Relaxed surfaces of Co3Ni7 (C2/m)

Miller indices refer to the conventional cell with roughly a = 12.7 Å, b = 3.5 Å, c = 5.0 Å, beta = 100.5°. A slab's termination, or an adsorbate's site, needn't be the most stable one. Unless it was free, the lattice is the bulk crystal's, which may come from another functional.

A (11-2) slab (15 Co and 35 Ni atoms, net moment 54.8 μB), relaxed in r2SCAN:
50
Lattice="6.4895 0 0 2.6488 8.1152 0 0 0 22.0858" pbc="T T F"
Ni 3.295 1.888 7.037
Co 0.956 2.68 7.048
Ni 2.787 4.322 7.04
Ni 1.448 0.261 7.057
Ni 5.61 1.058 7.067
Ni 5.121 3.479 7.065
Ni 6.969 5.105 7.061
Co 4.643 5.945 7.062
Ni 2.278 6.733 7.055
Co 6.404 7.551 7.065
Co 2.919 0.5 8.995
Ni 0.549 1.313 9.04
Co 4.667 2.14 9.028
Ni 2.379 2.946 9.036
Ni 6.541 3.744 9.046
Ni 4.206 4.57 9.031
Co 1.881 5.369 8.997
Ni 6.051 6.178 9.04
Ni 3.698 7.008 9.03
Ni 7.868 7.801 9.027
Ni 4.328 0.745 11.043
Ni 1.974 1.576 11.034
Ni 6.147 2.375 11.05
Co 3.854 3.182 11.023
Ni 1.481 4.001 11.043
Ni 3.304 5.626 11.036
Ni 5.124 7.256 11.043
Co 2.805 8.058 11.043
Co 5.597 4.819 11.063
Ni 7.478 6.425 11.052
Ni 3.401 1.823 13.046
Ni 2.91 4.257 13.04
Ni 7.073 5.056 13.05
Ni 2.413 6.688 13.046
Ni 1.584 0.2 13.059
Ni 5.754 0.993 13.056
Co 1.081 2.632 13.088
Ni 5.246 3.432 13.055
Co 4.785 5.861 13.057
Co 6.533 7.502 13.091
Co 3.047 0.451 15.021
Ni 0.684 1.268 15.031
Co 4.808 2.056 15.024
Ni 2.483 2.896 15.025
Ni 6.665 3.679 15.046
Ni 4.331 4.523 15.021
Co 2.006 5.321 15.038
Ni 6.157 6.113 15.048
Ni 3.842 6.943 15.018
Ni 8.004 7.74 15.029

A (11-2) slab with C added as an adsorbate (1 C, 15 Co and 35 Ni atoms, net moment 53.5 μB), relaxed in r2SCAN with the first 30 atoms held:
51
Lattice="6.4895 0 0 2.6488 8.1152 0 0 0 22.0858" pbc="T T F"
Ni 1.448 0.261 5.807
Ni 5.61 1.058 5.817
Ni 3.295 1.888 5.787
Co 0.956 2.68 5.798
Ni 5.121 3.479 5.815
Ni 2.787 4.322 5.79
Ni 6.969 5.105 5.811
Co 4.643 5.945 5.812
Ni 2.278 6.733 5.805
Co 6.404 7.551 5.815
Co 2.919 0.5 7.745
Co 1.881 5.369 7.747
Ni 0.549 1.313 7.79
Co 4.667 2.14 7.778
Ni 2.379 2.946 7.786
Ni 6.541 3.744 7.796
Ni 4.206 4.57 7.781
Ni 6.051 6.178 7.79
Ni 3.698 7.008 7.78
Ni 7.868 7.801 7.777
Ni 4.328 0.745 9.793
Ni 1.974 1.576 9.784
Ni 6.147 2.375 9.8
Co 3.854 3.182 9.773
Ni 1.481 4.001 9.793
Co 5.597 4.819 9.813
Ni 3.304 5.626 9.786
Ni 7.478 6.425 9.802
Ni 5.124 7.256 9.793
Co 2.805 8.058 9.793
Ni 1.582 0.2 11.808
Ni 5.748 0.992 11.807
Ni 3.415 1.819 11.789
Co 1.084 2.631 11.837
Ni 5.252 3.441 11.8
Ni 2.915 4.252 11.781
Ni 7.073 5.063 11.807
Co 4.785 5.872 11.815
Ni 2.408 6.688 11.803
Co 6.537 7.505 11.811
Co 2.982 0.525 13.814
Ni 0.687 1.289 13.786
Co 4.814 2.093 13.767
Ni 2.476 2.906 13.778
Ni 6.662 3.664 13.794
Ni 4.329 4.518 13.769
Co 2.041 5.292 13.778
Ni 3.837 6.949 13.779
Ni 6.175 6.058 13.883
Ni 8.05 7.757 13.861
C 6.566 7.532 14.787

A (11-2) slab with C added as an adsorbate (1 C, 15 Co and 35 Ni atoms, net moment 53.3 μB), relaxed in r2SCAN with the first 30 atoms held:
51
Lattice="6.4895 0 0 2.6488 8.1152 0 0 0 22.0858" pbc="T T F"
Ni 1.448 0.261 5.807
Ni 5.61 1.058 5.817
Ni 3.295 1.888 5.787
Co 0.956 2.68 5.798
Ni 5.121 3.479 5.815
Ni 2.787 4.322 5.79
Ni 6.969 5.105 5.811
Co 4.643 5.945 5.812
Ni 2.278 6.733 5.805
Co 6.404 7.551 5.815
Co 2.919 0.5 7.745
Co 1.881 5.369 7.747
Ni 0.549 1.313 7.79
Co 4.667 2.14 7.778
Ni 2.379 2.946 7.786
Ni 6.541 3.744 7.796
Ni 4.206 4.57 7.781
Ni 6.051 6.178 7.79
Ni 3.698 7.008 7.78
Ni 7.868 7.801 7.777
Ni 4.328 0.745 9.793
Ni 1.974 1.576 9.784
Ni 6.147 2.375 9.8
Co 3.854 3.182 9.773
Ni 1.481 4.001 9.793
Co 5.597 4.819 9.813
Ni 3.304 5.626 9.786
Ni 7.478 6.425 9.802
Ni 5.124 7.256 9.793
Co 2.805 8.058 9.793
Ni 1.587 0.202 11.809
Ni 5.757 0.994 11.796
Ni 3.401 1.831 11.801
Co 1.083 2.643 11.847
Ni 5.237 3.436 11.803
Ni 2.903 4.262 11.767
Ni 7.073 5.052 11.81
Co 4.774 5.86 11.816
Ni 2.421 6.685 11.781
Co 6.541 7.5 11.834
Co 3.042 0.443 13.766
Ni 0.68 1.26 13.779
Co 4.837 2.022 13.772
Ni 6.662 3.674 13.802
Co 1.937 5.412 13.828
Ni 6.145 6.135 13.811
Ni 3.835 6.974 13.773
Ni 7.988 7.764 13.779
Ni 2.499 2.831 13.861
Ni 4.372 4.511 13.851
C 2.875 4.296 14.779

A (11-2) slab with C added as an adsorbate (1 C, 15 Co and 35 Ni atoms, net moment 53.2 μB), relaxed in r2SCAN with the first 30 atoms held:
51
Lattice="6.4895 0 0 2.6488 8.1152 0 0 0 22.0858" pbc="T T F"
Ni 1.448 0.261 5.807
Ni 5.61 1.058 5.817
Ni 3.295 1.888 5.787
Co 0.956 2.68 5.798
Ni 5.121 3.479 5.815
Ni 2.787 4.322 5.79
Ni 6.969 5.105 5.811
Co 4.643 5.945 5.812
Ni 2.278 6.733 5.805
Co 6.404 7.551 5.815
Co 2.919 0.5 7.745
Co 1.881 5.369 7.747
Ni 0.549 1.313 7.79
Co 4.667 2.14 7.778
Ni 2.379 2.946 7.786
Ni 6.541 3.744 7.796
Ni 4.206 4.57 7.781
Ni 6.051 6.178 7.79
Ni 3.698 7.008 7.78
Ni 7.868 7.801 7.777
Ni 4.328 0.745 9.793
Ni 1.974 1.576 9.784
Ni 6.147 2.375 9.8
Co 3.854 3.182 9.773
Ni 1.481 4.001 9.793
Co 5.597 4.819 9.813
Ni 3.304 5.626 9.786
Ni 7.478 6.425 9.802
Ni 5.124 7.256 9.793
Co 2.805 8.058 9.793
Ni 1.582 0.205 11.802
Ni 5.743 0.997 11.806
Ni 3.407 1.818 11.78
Co 1.083 2.631 11.844
Ni 5.233 3.436 11.797
Ni 2.907 4.248 11.797
Ni 7.072 5.055 11.794
Co 4.783 5.871 11.807
Ni 2.413 6.691 11.794
Co 6.536 7.507 11.831
Co 2.981 0.357 13.821
Ni 0.658 1.265 13.782
Co 4.884 2.096 13.811
Ni 6.671 3.701 13.793
Ni 4.339 4.549 13.766
Co 1.991 5.335 13.781
Ni 6.149 6.117 13.795
Ni 3.809 6.928 13.775
Ni 7.996 7.738 13.776
Ni 2.473 2.938 13.862
C 3.451 1.769 14.778

A (11-2) slab with CH3 added as an adsorbate (1 C, 15 Co, 3 H and 35 Ni atoms, net moment 54.5 μB), relaxed in r2SCAN with the first 30 atoms held:
54
Lattice="6.4895 0 0 2.6488 8.1152 0 0 0 22.0858" pbc="T T F"
Ni 1.448 0.261 5.807
Ni 5.61 1.058 5.817
Ni 3.295 1.888 5.787
Co 0.956 2.68 5.798
Ni 5.121 3.479 5.815
Ni 2.787 4.322 5.79
Ni 6.969 5.105 5.811
Co 4.643 5.945 5.812
Ni 2.278 6.733 5.805
Co 6.404 7.551 5.815
Co 2.919 0.5 7.745
Co 1.881 5.369 7.747
Ni 0.549 1.313 7.79
Co 4.667 2.14 7.778
Ni 2.379 2.946 7.786
Ni 6.541 3.744 7.796
Ni 4.206 4.57 7.781
Ni 6.051 6.178 7.79
Ni 3.698 7.008 7.78
Ni 7.868 7.801 7.777
Ni 4.328 0.745 9.793
Ni 1.974 1.576 9.784
Ni 6.147 2.375 9.8
Co 3.854 3.182 9.773
Ni 1.481 4.001 9.793
Co 5.597 4.819 9.813
Ni 3.304 5.626 9.786
Ni 7.478 6.425 9.802
Ni 5.124 7.256 9.793
Co 2.805 8.058 9.793
Ni 1.573 0.218 11.825
Ni 5.753 0.995 11.808
Ni 3.407 1.82 11.798
Co 1.074 2.631 11.839
Ni 5.243 3.429 11.809
Ni 2.906 4.255 11.781
Ni 7.067 5.039 11.818
Co 4.785 5.862 11.798
Ni 2.414 6.692 11.787
Co 6.528 7.503 11.834
Ni 2.516 2.905 13.747
Co 3.054 0.44 13.763
Ni 0.689 1.268 13.836
Co 4.797 2.047 13.824
Ni 4.312 4.555 13.752
Co 2.006 5.323 13.776
Ni 6.146 6.121 13.792
Ni 3.839 6.946 13.765
Ni 7.996 7.706 13.759
Ni 6.663 3.676 13.854
C 6.23 2.34 15.414
H 6.884 1.551 15.835
H 5.21 2.121 15.798
H 6.537 3.28 15.906

A (11-2) slab with CH3 added as an adsorbate (1 C, 15 Co, 3 H and 35 Ni atoms, net moment 54.5 μB), relaxed in r2SCAN with the first 30 atoms held:
54
Lattice="6.4895 0 0 2.6488 8.1152 0 0 0 22.0858" pbc="T T F"
Ni 1.448 0.261 5.807
Ni 5.61 1.058 5.817
Ni 3.295 1.888 5.787
Co 0.956 2.68 5.798
Ni 5.121 3.479 5.815
Ni 2.787 4.322 5.79
Ni 6.969 5.105 5.811
Co 4.643 5.945 5.812
Ni 2.278 6.733 5.805
Co 6.404 7.551 5.815
Co 2.919 0.5 7.745
Co 1.881 5.369 7.747
Ni 0.549 1.313 7.79
Co 4.667 2.14 7.778
Ni 2.379 2.946 7.786
Ni 6.541 3.744 7.796
Ni 4.206 4.57 7.781
Ni 6.051 6.178 7.79
Ni 3.698 7.008 7.78
Ni 7.868 7.801 7.777
Ni 4.328 0.745 9.793
Ni 1.974 1.576 9.784
Ni 6.147 2.375 9.8
Co 3.854 3.182 9.773
Ni 1.481 4.001 9.793
Co 5.597 4.819 9.813
Ni 3.304 5.626 9.786
Ni 7.478 6.425 9.802
Ni 5.124 7.256 9.793
Co 2.805 8.058 9.793
Ni 1.588 0.201 11.803
Ni 5.749 0.998 11.807
Ni 3.406 1.818 11.803
Co 1.081 2.631 11.83
Ni 5.242 3.424 11.808
Ni 2.913 4.261 11.779
Ni 7.071 5.057 11.791
Co 4.78 5.865 11.801
Ni 2.396 6.704 11.815
Co 6.532 7.509 11.848
Co 3.051 0.451 13.822
Ni 0.721 1.272 13.757
Co 4.81 2.073 13.818
Ni 2.47 2.921 13.753
Ni 6.66 3.676 13.788
Ni 4.327 4.52 13.764
Co 2.008 5.317 13.771
Ni 6.149 6.084 13.778
Ni 3.85 6.935 13.76
Ni 8.008 7.738 13.851
C 4.432 0.71 15.44
H 7.796 8.063 15.814
H 3.47 0.48 15.929
H 4.771 1.672 15.869

A (11-2) slab with CH3 added as an adsorbate (1 C, 15 Co, 3 H and 35 Ni atoms, net moment 54.6 μB), relaxed in r2SCAN with the first 30 atoms held:
54
Lattice="6.4895 0 0 2.6488 8.1152 0 0 0 22.0858" pbc="T T F"
Ni 1.448 0.261 5.807
Ni 5.61 1.058 5.817
Ni 3.295 1.888 5.787
Co 0.956 2.68 5.798
Ni 5.121 3.479 5.815
Ni 2.787 4.322 5.79
Ni 6.969 5.105 5.811
Co 4.643 5.945 5.812
Ni 2.278 6.733 5.805
Co 6.404 7.551 5.815
Co 2.919 0.5 7.745
Co 1.881 5.369 7.747
Ni 0.549 1.313 7.79
Co 4.667 2.14 7.778
Ni 2.379 2.946 7.786
Ni 6.541 3.744 7.796
Ni 4.206 4.57 7.781
Ni 6.051 6.178 7.79
Ni 3.698 7.008 7.78
Ni 7.868 7.801 7.777
Ni 4.328 0.745 9.793
Ni 1.974 1.576 9.784
Ni 6.147 2.375 9.8
Co 3.854 3.182 9.773
Ni 1.481 4.001 9.793
Co 5.597 4.819 9.813
Ni 3.304 5.626 9.786
Ni 7.478 6.425 9.802
Ni 5.124 7.256 9.793
Co 2.805 8.058 9.793
Ni 1.581 0.203 11.799
Ni 5.747 1.001 11.806
Ni 3.407 1.825 11.796
Co 1.073 2.638 11.839
Ni 5.241 3.433 11.807
Ni 2.914 4.262 11.796
Ni 7.069 5.045 11.81
Co 4.776 5.853 11.81
Ni 2.411 6.694 11.788
Co 6.531 7.503 11.83
Ni 2.455 2.889 13.749
Co 3.046 0.45 13.759
Ni 0.701 1.241 13.761
Co 4.799 2.052 13.836
Ni 4.329 4.502 13.84
Co 2.001 5.332 13.76
Ni 6.156 6.146 13.782
Ni 3.833 6.942 13.756
Ni 7.997 7.74 13.772
Ni 6.651 3.687 13.859
C 5.251 3.422 15.42
H 4.926 2.443 15.832
H 4.562 4.175 15.848
H 6.241 3.624 15.869
